Relaxed structures from a DFT study of Cl on N's site in free-standing monolayer ZrNCl (β)

They can include metastable forms and reference structures, such as a clean host or a free molecule. Learned potentials proposed many of the starting structures, and made any amorphous part.

A slab (Cl55N53Zr54, charge -2), relaxed in r2SCAN+rVV10:
162
Lattice="16.2167 9.3627 0 -16.2167 9.3627 0 0 0 22" pbc="T T F"
Cl -9.014 5.215 7.817
Cl -5.38 5.187 7.819
Cl 8.981 5.187 7.819
Cl -7.221 8.32 7.817
Cl -3.595 8.308 7.804
Cl 0.008 8.314 7.817
Cl 3.593 8.314 7.817
Cl 7.196 8.308 7.804
Cl 10.822 8.32 7.817
Cl -5.425 11.442 7.804
Cl 9.026 11.443 7.804
Cl -1.796 11.461 7.804
Cl 1.8 11.475 7.818
Cl 5.397 11.461 7.804
Cl -3.602 14.578 7.817
Cl -3.548 2.07 7.858
Cl 0.023 2.068 7.861
Cl 3.577 2.068 7.861
Cl 1.8 5.142 7.893
Cl -1.765 5.159 7.858
Cl 5.365 5.159 7.858
Cl -14.417 8.353 7.86
Cl -10.865 8.354 7.892
Cl 14.465 8.354 7.892
Cl -9.069 11.433 7.857
Cl 0.017 14.621 7.858
Cl 3.583 14.621 7.857
Zr 1.8 1.041 9.561
Zr -7.193 4.156 9.642
Zr -5.394 7.273 9.642
Zr -1.804 7.294 9.649
Zr 5.405 7.294 9.649
Zr 8.994 7.273 9.642
Zr -7.199 10.399 9.649
Zr -3.605 10.404 9.63
Zr 0.001 10.421 9.642
Zr 3.6 10.421 9.642
Zr 7.206 10.404 9.63
Zr 10.8 10.399 9.649
Zr -5.423 13.518 9.642
Zr -1.812 13.519 9.649
Zr 5.413 13.519 9.649
Zr -3.584 4.15 9.677
Zr 7.185 4.149 9.677
Zr 0.01 4.175 9.733
Zr 3.59 4.175 9.733
Zr -12.598 7.287 9.733
Zr -8.994 7.274 9.67
Zr 1.8 7.302 9.67
Zr 12.595 7.274 9.67
Zr -10.807 10.388 9.733
Zr 14.408 10.388 9.733
Zr 1.801 13.55 9.677
Zr -0.019 16.649 9.733
N -5.389 3.117 10.089
N -7.189 6.232 10.081
N -3.592 6.229 10.089
N 7.193 6.228 10.089
N 10.79 6.231 10.081
N -0.004 6.27 10.109
N 3.605 6.27 10.109
N -8.986 9.353 10.11
N -5.396 9.352 10.071
N -1.799 9.379 10.071
N 1.8 9.387 10.08
N 5.4 9.379 10.071
N 8.997 9.352 10.071
N 12.587 9.352 10.109
N -7.227 12.48 10.089
N -3.62 12.481 10.071
N 0.004 12.503 10.088
N 3.597 12.503 10.088
N 7.221 12.481 10.071
N -1.825 15.59 10.109
N 5.426 15.59 10.11
N 0.042 0.026 10.226
N -1.764 3.099 10.158
N 1.8 3.072 10.226
N 5.364 3.099 10.158
N -12.658 9.389 10.226
N 1.8 15.651 10.157
N -3.606 4.163 11.84
N 7.207 4.163 11.84
N -8.97 7.26 11.836
N -5.392 7.278 11.808
N -1.822 7.32 11.815
N 1.8 7.331 11.835
N 5.423 7.32 11.815
N 8.993 7.279 11.808
N 12.57 7.259 11.836
N -7.167 10.401 11.815
N -3.605 10.404 11.799
N -0.005 10.419 11.808
N 3.606 10.419 11.808
N 7.206 10.404 11.799
N 10.768 10.401 11.815
N -5.418 13.514 11.808
N -1.826 13.49 11.815
N 1.8 13.525 11.84
N 5.427 13.49 11.815
N 9.019 13.514 11.809
N 3.632 4.25 11.903
N -0.031 4.25 11.902
N -10.722 10.386 11.902
N 14.323 10.386 11.902
N -0.063 16.577 11.903
N 3.664 16.577 11.903
Cl 1.8 1.042 12.16
Zr -5.381 9.354 12.245
Zr -1.808 9.391 12.245
Zr 5.409 9.391 12.245
Zr 8.982 9.354 12.245
Zr -3.626 12.467 12.245
Zr 7.227 12.467 12.245
Zr -1.828 3.136 12.314
Zr 5.429 3.136 12.315
Zr -7.176 6.224 12.252
Zr -3.602 6.25 12.258
Zr 7.203 6.249 12.258
Zr 10.777 6.224 12.252
Zr -0.027 6.335 12.272
Zr 3.628 6.335 12.272
Zr -8.918 9.34 12.272
Zr 12.519 9.34 12.272
Zr 1.8 9.402 12.252
Zr -7.205 12.479 12.258
Zr -0.008 12.484 12.258
Zr 3.609 12.484 12.258
Zr 10.805 12.479 12.258
Zr -1.87 15.537 12.272
Zr 5.471 15.537 12.272
Zr 1.8 15.578 12.315
Zr 1.8 3.458 12.418
Zr -12.325 9.197 12.418
Zr 15.926 9.196 12.417
Cl -5.406 5.202 14.091
Cl 9.007 5.202 14.091
Cl -1.832 5.251 14.117
Cl 5.432 5.251 14.117
Cl -7.163 8.313 14.099
Cl -3.605 8.337 14.086
Cl 7.206 8.337 14.086
Cl 10.763 8.313 14.098
Cl -0.016 8.369 14.098
Cl 3.617 8.369 14.098
Cl -8.955 11.445 14.118
Cl -5.396 11.438 14.086
Cl -1.815 11.438 14.086
Cl 1.8 11.445 14.09
Cl 5.416 11.438 14.086
Cl 8.997 11.437 14.086
Cl 12.556 11.445 14.117
Cl -3.637 14.53 14.098
Cl -0.029 14.517 14.117
Cl 3.63 14.517 14.118
Cl 7.238 14.53 14.099
Cl -0.098 2.139 14.196
Cl 3.699 2.137 14.196
Cl 1.8 5.347 14.192
Cl -10.689 8.252 14.192
Cl 14.289 8.253 14.192
Cl 1.799 17.576 14.196

A slab (Cl55N53Zr54, charge -2), relaxed in HSE06:
162
Lattice="16.2183 9.3637 0 -16.2183 9.3637 0 0 0 22" pbc="T T F"
Cl -9.013 5.215 7.83
Cl -5.379 5.187 7.832
Cl 8.983 5.186 7.832
Cl -7.22 8.32 7.83
Cl -3.594 8.308 7.817
Cl 0.009 8.314 7.83
Cl 3.595 8.315 7.83
Cl 7.198 8.308 7.817
Cl 10.824 8.32 7.83
Cl -5.424 11.443 7.817
Cl 9.029 11.443 7.817
Cl -1.794 11.461 7.817
Cl 1.802 11.476 7.832
Cl 5.398 11.462 7.817
Cl -3.601 14.578 7.83
Cl -3.545 2.069 7.872
Cl 0.032 2.063 7.878
Cl 3.572 2.062 7.879
Cl 1.802 5.139 7.91
Cl -1.762 5.156 7.873
Cl 5.366 5.156 7.873
Cl -14.416 8.36 7.879
Cl -10.867 8.355 7.91
Cl 14.471 8.355 7.909
Cl -9.07 11.433 7.872
Cl 0.02 14.623 7.872
Cl 3.584 14.623 7.873
Zr 1.802 1.041 9.582
Zr -3.604 10.404 9.641
Zr 7.208 10.404 9.641
Zr -3.582 4.149 9.689
Zr 7.186 4.149 9.689
Zr -7.192 4.155 9.653
Zr 0.013 4.176 9.749
Zr 3.592 4.176 9.748
Zr -12.596 7.286 9.748
Zr -8.994 7.274 9.683
Zr -5.392 7.272 9.653
Zr -1.803 7.294 9.661
Zr 1.802 7.301 9.683
Zr 5.408 7.294 9.661
Zr 8.997 7.272 9.653
Zr 12.598 7.274 9.683
Zr -10.806 10.387 9.748
Zr -7.198 10.4 9.661
Zr 0.002 10.421 9.653
Zr 3.602 10.421 9.653
Zr 10.802 10.4 9.66
Zr 14.41 10.387 9.748
Zr -5.422 13.519 9.653
Zr -1.811 13.519 9.661
Zr 5.415 13.519 9.661
Zr 1.802 13.551 9.689
Zr -0.018 16.65 9.748
N -5.388 3.117 10.093
N -7.188 6.231 10.085
N -3.592 6.228 10.093
N 7.196 6.228 10.093
N 10.792 6.231 10.085
N -0.005 6.273 10.114
N 3.609 6.274 10.114
N -8.982 9.353 10.114
N -5.394 9.352 10.075
N -1.798 9.38 10.075
N 1.802 9.388 10.085
N 5.402 9.38 10.075
N 8.999 9.352 10.075
N 12.585 9.353 10.113
N -7.227 12.481 10.093
N -3.62 12.481 10.075
N 0.006 12.503 10.093
N 3.598 12.503 10.093
N 7.224 12.481 10.075
N -1.826 15.587 10.114
N 5.431 15.587 10.114
N 0.044 0.026 10.235
N -1.761 3.097 10.163
N 1.802 3.07 10.236
N 5.366 3.097 10.163
N -12.659 9.389 10.235
N 1.802 15.654 10.163
N -3.608 4.164 11.835
N 7.212 4.164 11.835
N -8.966 7.257 11.831
N -5.391 7.279 11.803
N -1.82 7.322 11.811
N 1.802 7.336 11.832
N 5.424 7.322 11.81
N 8.995 7.279 11.803
N 12.57 7.257 11.831
N -7.166 10.401 11.81
N -3.604 10.404 11.794
N -0.004 10.42 11.803
N 3.608 10.42 11.803
N 7.208 10.404 11.793
N 10.77 10.4 11.81
N -5.417 13.515 11.803
N -1.827 13.491 11.81
N 1.802 13.521 11.836
N 5.431 13.49 11.81
N 9.021 13.515 11.803
N -0.032 4.25 11.901
N 3.637 4.25 11.901
N -10.72 10.386 11.901
N 14.324 10.386 11.9
N -0.061 16.576 11.901
N 3.665 16.575 11.9
Cl 1.802 1.041 12.177
Zr -7.174 6.223 12.24
Zr -3.601 6.25 12.246
Zr 7.205 6.25 12.246
Zr 10.778 6.223 12.24
Zr -5.38 9.355 12.233
Zr -1.807 9.391 12.233
Zr 1.802 9.404 12.24
Zr 5.411 9.391 12.233
Zr 8.984 9.355 12.232
Zr -7.203 12.479 12.246
Zr -3.625 12.467 12.233
Zr -0.008 12.484 12.246
Zr 3.612 12.484 12.246
Zr 7.229 12.467 12.233
Zr 10.807 12.479 12.246
Zr -1.829 3.136 12.304
Zr 5.433 3.136 12.304
Zr -0.024 6.334 12.259
Zr 3.629 6.335 12.259
Zr -8.918 9.339 12.259
Zr 12.522 9.339 12.259
Zr -1.869 15.539 12.259
Zr 5.474 15.538 12.259
Zr 1.802 15.575 12.304
Zr 1.803 3.464 12.404
Zr -12.319 9.193 12.404
Zr 15.923 9.194 12.403
Cl -5.407 5.203 14.076
Cl 9.011 5.203 14.076
Cl -1.835 5.253 14.104
Cl 5.439 5.254 14.104
Cl -7.162 8.314 14.084
Cl -3.605 8.338 14.072
Cl 7.21 8.338 14.072
Cl 10.766 8.314 14.084
Cl -0.015 8.368 14.084
Cl 3.62 8.368 14.084
Cl -8.95 11.447 14.104
Cl -5.393 11.438 14.072
Cl -1.814 11.437 14.072
Cl 1.802 11.444 14.076
Cl 5.418 11.437 14.072
Cl 8.997 11.438 14.072
Cl 12.554 11.447 14.104
Cl -3.635 14.53 14.084
Cl -0.028 14.513 14.104
Cl 3.632 14.512 14.104
Cl 7.239 14.53 14.084
Cl -0.103 2.139 14.183
Cl 3.705 2.141 14.183
Cl 1.802 5.347 14.179
Cl -10.688 8.251 14.179
Cl 14.292 8.252 14.179
Cl 1.804 17.569 14.183

A slab (Cl55N53Zr54), relaxed in r2SCAN+rVV10:
162
Lattice="16.2167 9.3627 0 -16.2167 9.3627 0 0 0 22" pbc="T T F"
Cl -3.565 2.061 7.348
Cl 0.001 2.05 7.345
Cl 1.802 5.147 7.347
Cl -5.413 5.201 7.32
Cl -1.788 5.183 7.328
Cl 5.391 5.184 7.328
Cl -7.253 8.321 7.338
Cl -3.607 8.325 7.315
Cl 0.01 8.335 7.328
Cl 3.593 8.336 7.328
Cl 7.211 8.326 7.315
Cl 10.856 8.321 7.338
Cl -12.614 11.413 7.345
Cl -9.048 11.423 7.348
Cl -5.421 11.443 7.316
Cl 9.024 11.443 7.316
Cl -7.2 14.564 7.319
Cl -9.058 5.23 7.361
Cl -10.899 8.328 7.43
Cl -1.773 11.474 7.351
Cl 1.802 11.493 7.383
Cl 5.377 11.474 7.351
Cl -3.555 14.593 7.361
Cl 0.035 14.606 7.432
Cl 3.569 14.606 7.433
Cl -1.714 17.691 7.43
Cl 1.802 17.652 7.419
Zr -7.205 4.161 9.125
Zr -3.601 4.162 9.124
Zr 0.003 4.163 9.147
Zr 3.601 4.163 9.147
Zr 7.204 4.162 9.124
Zr -5.42 7.281 9.121
Zr -1.803 7.293 9.117
Zr 1.802 7.301 9.128
Zr 5.406 7.293 9.117
Zr 9.023 7.282 9.121
Zr -14.415 10.399 9.089
Zr -7.224 10.398 9.131
Zr -3.612 10.403 9.118
Zr 7.215 10.403 9.118
Zr 10.827 10.398 9.132
Zr -5.409 13.523 9.125
Zr -1.781 1.032 9.191
Zr -9.04 7.281 9.179
Zr -10.832 10.395 9.191
Zr 0.007 10.427 9.156
Zr 3.597 10.428 9.156
Zr -1.795 13.531 9.175
Zr 5.399 13.531 9.175
Zr -3.573 16.643 9.179
Zr 1.802 13.572 9.259
Zr 0.052 16.633 9.3
Zr 3.551 16.633 9.301
N -5.393 3.117 9.576
N -1.787 3.118 9.602
N 5.39 3.118 9.601
N -7.223 6.244 9.589
N -3.606 6.243 9.568
N 0.002 6.25 9.573
N 7.21 6.243 9.568
N 3.601 6.25 9.573
N -9.031 9.362 9.617
N -5.422 9.359 9.571
N -1.8 9.372 9.576
N 1.802 9.377 9.598
N 5.404 9.372 9.576
N 9.026 9.359 9.571
N 12.634 9.362 9.617
N -7.221 12.48 9.576
N -3.625 12.475 9.574
N 7.228 12.475 9.574
N -5.391 15.607 9.589
N 1.802 3.052 9.659
N -16.134 9.394 9.743
N -12.697 9.393 9.743
N 0.014 12.507 9.659
N 3.589 12.506 9.659
N -1.764 15.615 9.68
N 1.801 15.612 9.743
N 5.367 15.615 9.68
N -1.827 1.054 11.345
N -7.185 4.158 11.287
N -3.601 4.169 11.289
N 0.006 4.201 11.294
N 3.597 4.202 11.293
N 7.204 4.169 11.288
N -9.001 7.281 11.34
N -5.405 7.28 11.286
N -1.807 7.286 11.282
N 1.802 7.296 11.293
N 5.411 7.286 11.282
N 9.008 7.28 11.286
N 12.604 7.281 11.34
N -10.787 10.417 11.345
N -7.21 10.403 11.298
N -3.62 10.387 11.28
N -0.007 10.394 11.319
N 3.61 10.394 11.319
N 7.223 10.387 11.28
N 10.814 10.403 11.299
N -5.428 13.52 11.287
N -1.859 13.491 11.3
N 5.462 13.491 11.3
N 1.802 13.556 11.485
N 0.017 16.637 11.517
N 3.586 16.637 11.516
Zr -5.399 3.121 11.748
Zr -3.606 6.249 11.74
Zr 7.21 6.249 11.74
Zr -0.003 6.274 11.748
Zr 3.607 6.274 11.748
Zr -5.41 9.357 11.744
Zr -1.814 9.361 11.748
Zr 5.418 9.361 11.748
Zr 9.013 9.357 11.744
Zr -7.214 12.484 11.748
Zr -3.634 12.465 11.748
Zr 7.237 12.465 11.748
Zr -1.81 3.148 11.762
Zr 5.414 3.148 11.762
Zr 1.802 3.215 11.769
Zr -7.196 6.235 11.758
Zr 10.799 6.235 11.758
Zr -12.554 9.372 11.846
Zr -8.991 9.361 11.791
Zr 1.802 9.37 11.772
Zr 12.595 9.361 11.792
Zr 16.157 9.372 11.846
Zr -0.028 12.471 11.82
Zr 3.631 12.471 11.82
Zr -1.827 15.575 11.841
Zr 5.43 15.575 11.841
Zr 1.802 15.578 12.172
Cl -0.008 2.202 13.512
Cl 3.611 2.202 13.512
Cl -1.805 5.222 13.55
Cl 5.409 5.222 13.55
Cl -3.611 8.309 13.546
Cl 7.215 8.309 13.546
Cl -14.415 9.094 13.516
Cl -3.614 2.108 13.57
Cl -8.915 5.181 13.572
Cl -5.387 5.203 13.55
Cl 1.802 5.247 13.569
Cl 8.99 5.203 13.55
Cl -7.178 8.326 13.568
Cl -0.011 8.309 13.56
Cl 3.614 8.309 13.56
Cl 10.782 8.326 13.568
Cl -10.753 8.354 13.637
Cl 14.356 8.355 13.637
Cl -5.422 11.434 13.552
Cl -1.867 11.36 13.561
Cl 1.802 11.383 13.606
Cl 5.47 11.36 13.561
Cl 9.025 11.434 13.552
Cl -9 11.471 13.57
Cl -0.401 14.288 13.639
Cl 4.003 14.289 13.638
Cl -3.699 14.544 13.572
Cl 1.8 15.883 14.685

A slab (Cl55N53Zr54), relaxed in HSE06:
162
Lattice="16.2183 9.3637 0 -16.2183 9.3637 0 0 0 22" pbc="T T F"
Cl -5.414 5.202 7.348
Cl -3.608 8.327 7.342
Cl 7.212 8.327 7.342
Cl -5.423 11.444 7.344
Cl 9.027 11.444 7.344
Cl -7.2 14.565 7.348
Cl 0.005 2.046 7.38
Cl -3.563 2.061 7.377
Cl 1.802 5.146 7.376
Cl -9.061 5.233 7.391
Cl -1.788 5.183 7.357
Cl 5.392 5.183 7.357
Cl -7.255 8.322 7.367
Cl 0.011 8.337 7.355
Cl 3.593 8.337 7.355
Cl 10.859 8.322 7.367
Cl -12.619 11.41 7.379
Cl -9.052 11.425 7.377
Cl -1.773 11.477 7.38
Cl 1.802 11.495 7.413
Cl 5.377 11.477 7.38
Cl -3.553 14.597 7.391
Cl -10.903 8.331 7.463
Cl 0.038 14.61 7.465
Cl 3.566 14.61 7.466
Cl -1.711 17.695 7.463
Cl 1.802 17.657 7.457
Zr -5.421 7.282 9.146
Zr -1.803 7.294 9.142
Zr 5.407 7.294 9.142
Zr 9.025 7.282 9.146
Zr -14.416 10.401 9.126
Zr -3.613 10.404 9.143
Zr 7.217 10.404 9.143
Zr -1.78 1.033 9.22
Zr -7.204 4.161 9.151
Zr -3.6 4.162 9.15
Zr 0.003 4.164 9.174
Zr 3.601 4.164 9.174
Zr 7.204 4.162 9.15
Zr -9.041 7.282 9.206
Zr 1.802 7.304 9.153
Zr -10.834 10.396 9.22
Zr -7.226 10.399 9.157
Zr 0.006 10.429 9.182
Zr 3.598 10.429 9.182
Zr 10.83 10.399 9.157
Zr -5.41 13.525 9.151
Zr -1.796 13.533 9.202
Zr 5.4 13.533 9.202
Zr -3.573 16.645 9.206
Zr 1.802 13.573 9.289
Zr 0.051 16.635 9.333
Zr 3.552 16.635 9.333
N -5.391 3.118 9.594
N -1.785 3.118 9.621
N 5.389 3.118 9.622
N -7.223 6.245 9.607
N -3.607 6.244 9.585
N 7.211 6.244 9.585
N 0.002 6.253 9.59
N 3.602 6.253 9.59
N -9.032 9.362 9.636
N -5.424 9.36 9.588
N -1.801 9.373 9.593
N 1.802 9.38 9.616
N 5.405 9.374 9.593
N 9.028 9.36 9.588
N 12.636 9.362 9.636
N -7.223 12.481 9.594
N -3.627 12.476 9.591
N 7.231 12.476 9.591
N -5.391 15.608 9.607
N 1.802 3.057 9.68
N 0.014 12.509 9.678
N 3.591 12.509 9.679
N -1.764 15.616 9.701
N 5.368 15.616 9.701
N -16.136 9.394 9.767
N -12.697 9.394 9.767
N 1.802 15.615 9.77
N -7.185 4.158 11.296
N -3.6 4.17 11.298
N 0.007 4.206 11.304
N 3.597 4.206 11.304
N 7.203 4.17 11.298
N -5.405 7.281 11.294
N -1.808 7.288 11.29
N 1.802 7.298 11.301
N 5.412 7.288 11.29
N 9.009 7.281 11.294
N 12.605 7.282 11.35
N -7.21 10.405 11.308
N -3.621 10.388 11.288
N -0.008 10.395 11.328
N 3.612 10.395 11.328
N 7.225 10.388 11.288
N 10.814 10.405 11.308
N -5.43 13.522 11.296
N -1.862 13.491 11.311
N 5.466 13.491 11.311
N -1.827 1.054 11.358
N -9.001 7.282 11.35
N -10.788 10.418 11.358
N 1.802 13.55 11.493
N 0.011 16.641 11.529
N 3.593 16.641 11.529
Zr -5.399 3.122 11.749
Zr -3.607 6.25 11.74
Zr -0.004 6.277 11.749
Zr 3.608 6.277 11.749
Zr 7.211 6.25 11.74
Zr -5.411 9.359 11.745
Zr -1.815 9.362 11.749
Zr 5.419 9.362 11.749
Zr 9.015 9.359 11.745
Zr -7.215 12.486 11.749
Zr -3.635 12.466 11.748
Zr 7.239 12.466 11.748
Zr -1.81 3.149 11.766
Zr 5.414 3.15 11.766
Zr 1.802 3.223 11.776
Zr -7.196 6.236 11.76
Zr 10.8 6.236 11.76
Zr -8.991 9.362 11.794
Zr 1.802 9.372 11.773
Zr 12.595 9.362 11.794
Zr -0.031 12.469 11.824
Zr 3.634 12.469 11.824
Zr -1.83 15.575 11.846
Zr 5.433 15.575 11.846
Zr -12.551 9.373 11.859
Zr 16.155 9.373 11.859
Zr 1.802 15.574 12.151
Cl -0.009 2.207 13.513
Cl 3.613 2.207 13.513
Cl -5.387 5.204 13.548
Cl -1.806 5.223 13.549
Cl 5.41 5.224 13.548
Cl 8.991 5.204 13.548
Cl -3.612 8.31 13.544
Cl 7.216 8.31 13.544
Cl -14.416 9.119 13.529
Cl -5.422 11.435 13.55
Cl 9.026 11.435 13.55
Cl -3.616 2.111 13.57
Cl -8.913 5.182 13.571
Cl 1.802 5.25 13.569
Cl -7.177 8.329 13.566
Cl -0.011 8.309 13.558
Cl 3.615 8.309 13.558
Cl 10.781 8.329 13.566
Cl -10.746 8.361 13.638
Cl 14.35 8.361 13.638
Cl -1.869 11.359 13.559
Cl 1.802 11.378 13.604
Cl 5.473 11.359 13.559
Cl -8.998 11.474 13.57
Cl -0.403 14.286 13.637
Cl 4.006 14.286 13.637
Cl -3.701 14.546 13.571
Cl 1.8 15.887 14.658

A slab (Cl55N53Zr54), relaxed in HSE06:
162
Lattice="16.2183 9.3637 0 -16.2183 9.3637 0 0 0 22" pbc="T T F"
Cl -9.017 5.219 7.835
Cl -5.384 5.186 7.841
Cl -7.22 8.318 7.837
Cl -3.597 8.312 7.823
Cl 0.01 8.321 7.844
Cl 3.594 8.321 7.845
Cl 7.201 8.312 7.824
Cl 10.823 8.318 7.837
Cl -5.421 11.444 7.826
Cl 9.025 11.444 7.826
Cl -1.793 11.472 7.828
Cl 1.802 11.492 7.837
Cl 5.396 11.472 7.828
Cl -7.231 14.549 7.841
Cl -3.598 14.582 7.835
Cl -3.553 2.066 7.872
Cl 0.021 2.063 7.873
Cl 1.802 5.144 7.921
Cl -1.762 5.151 7.889
Cl 5.365 5.151 7.89
Cl -14.417 8.346 7.869
Cl -10.866 8.355 7.908
Cl 14.47 8.355 7.907
Cl -12.636 11.427 7.873
Cl -9.062 11.429 7.873
Cl 0.023 14.632 7.879
Cl 3.581 14.632 7.879
Zr 1.802 1.049 9.536
Zr -7.196 4.156 9.633
Zr -5.388 7.273 9.635
Zr -1.807 7.299 9.647
Zr 5.411 7.298 9.648
Zr 8.992 7.273 9.635
Zr -7.199 10.399 9.64
Zr -3.601 10.404 9.623
Zr 0.006 10.425 9.635
Zr 3.597 10.425 9.635
Zr 7.205 10.403 9.623
Zr 10.802 10.399 9.639
Zr -5.419 13.52 9.633
Zr -1.812 13.527 9.639
Zr 5.415 13.527 9.639
Zr -3.584 4.146 9.67
Zr 0.027 4.181 9.743
Zr 3.576 4.181 9.744
Zr -12.602 7.296 9.72
Zr -8.989 7.272 9.658
Zr 1.802 7.291 9.676
Zr 12.592 7.272 9.657
Zr -10.804 10.394 9.718
Zr 14.407 10.394 9.717
Zr -9.031 13.51 9.671
Zr 1.802 13.552 9.669
Zr -0.012 16.66 9.719
N -5.396 3.116 10.088
N -10.8 6.241 10.11
N -7.188 6.234 10.082
N -3.596 6.22 10.09
N 7.199 6.22 10.09
N 10.792 6.234 10.082
N -0.021 6.282 10.106
N 3.625 6.282 10.107
N -8.987 9.345 10.108
N 12.59 9.345 10.108
N -5.398 9.355 10.071
N -1.793 9.39 10.072
N 1.802 9.394 10.079
N 5.396 9.389 10.072
N 9.002 9.355 10.071
N -7.218 12.479 10.089
N -3.615 12.483 10.072
N 0.003 12.519 10.09
N 3.601 12.518 10.09
N 7.218 12.483 10.072
N -1.815 15.605 10.11
N 0.039 0.033 10.231
N 1.801 3.047 10.221
N -1.766 3.087 10.159
N -12.653 9.397 10.231
N -10.849 12.451 10.16
N 1.802 15.66 10.166
N -3.612 4.17 11.817
N 7.216 4.17 11.818
N -8.976 7.268 11.812
N -5.399 7.276 11.787
N -1.813 7.318 11.796
N 5.416 7.317 11.797
N 9.003 7.276 11.787
N 12.579 7.268 11.812
N 1.802 7.374 11.819
N -7.161 10.399 11.793
N -3.606 10.414 11.777
N -0.016 10.43 11.786
N 3.619 10.43 11.787
N 7.209 10.414 11.777
N 10.765 10.399 11.792
N -5.42 13.516 11.786
N -1.819 13.497 11.793
N 5.423 13.497 11.793
N 9.024 13.515 11.785
N 1.802 13.553 11.819
N -0.082 4.221 11.893
N 3.684 4.221 11.893
N -10.732 10.342 11.879
N 14.336 10.342 11.879
N -0.081 16.592 11.877
N 3.684 16.592 11.877
Cl 1.801 1.079 12.126
Zr -7.177 6.224 12.238
Zr 10.781 6.224 12.238
Zr -3.597 6.255 12.243
Zr -0.004 6.321 12.246
Zr 3.607 6.321 12.246
Zr 7.2 6.255 12.244
Zr -5.375 9.353 12.229
Zr -1.808 9.387 12.23
Zr 1.802 9.42 12.235
Zr 5.411 9.386 12.23
Zr 8.978 9.353 12.229
Zr -7.202 12.48 12.243
Zr -3.623 12.471 12.23
Zr -0.005 12.487 12.244
Zr 3.608 12.487 12.244
Zr 7.227 12.471 12.23
Zr 10.806 12.48 12.242
Zr -1.846 3.127 12.301
Zr -8.908 9.341 12.262
Zr 12.512 9.341 12.261
Zr -10.769 12.49 12.302
Zr -1.873 15.537 12.263
Zr 5.476 15.537 12.263
Zr 1.802 15.592 12.304
Zr 1.801 3.533 12.412
Zr -12.338 9.209 12.408
Zr 15.942 9.209 12.407
Cl -5.412 5.202 14.046
Cl -3.609 8.341 14.046
Cl 7.212 8.341 14.046
Cl -0.019 8.375 14.049
Cl 3.623 8.375 14.049
Cl -5.394 11.44 14.042
Cl -1.815 11.448 14.042
Cl 5.419 11.448 14.042
Cl 8.998 11.44 14.042
Cl -7.203 14.566 14.046
Cl -0.099 2.13 14.141
Cl -1.843 5.248 14.076
Cl 5.447 5.248 14.076
Cl -10.692 8.247 14.15
Cl -7.162 8.312 14.056
Cl 10.766 8.312 14.056
Cl -8.949 11.434 14.078
Cl 12.553 11.434 14.077
Cl -12.515 11.493 14.141
Cl 1.802 11.466 14.053
Cl -3.636 14.534 14.059
Cl -0.025 14.531 14.073
Cl 3.629 14.531 14.073
Cl 7.24 14.534 14.059
Cl -1.923 17.611 14.149
Cl 1.802 17.594 14.147
Cl 1.802 5.377 14.177
